Relaxed structures from a DFT study of a free-standing 0.58 nm diameter [100] nanowire of RuAl (Pm-3m); 6 atoms per repeat

They can include metastable forms, forms that only their symmetry keeps from distorting, and reference structures, such as a clean host or a free molecule. Many lattices were held, and may come from another functional.

A wire (3 Al and 3 Ru atoms), relaxed in PBEsol:
6
Lattice="2.983 0 0 0 15.7 0 0 -7.85 13.5966" pbc="T F F"
Al 1.492 4.646 4.713
Ru 0 3.171 6.044
Ru 0 6.003 6.063
Al 1.492 1.839 7.519
Al 1.492 4.702 7.575
Ru 0 3.19 8.876

A wire (3 Al and 3 Ru atoms), relaxed in r2SCAN:
6
Lattice="2.983 0 0 0 15.7 0 0 -7.85 13.5966" pbc="T F F"
Al 1.492 4.662 4.743
Ru 0 3.138 6.011
Ru 0 6.03 6.066
Al 1.492 1.87 7.534
Al 1.492 4.659 7.532
Ru 0 3.193 8.903

A wire (3 Al and 3 Ru atoms, net moment 1.8 μB), relaxed in r2SCAN:
6
Lattice="2.983 0 0 0 15.7 0 0 -7.85 13.5966" pbc="T F F"
Al 1.492 4.642 4.738
Ru 0 3.14 6.014
Ru 0 6.048 6.074
Al 1.492 1.864 7.514
Al 1.492 4.656 7.529
Ru 0 3.2 8.921
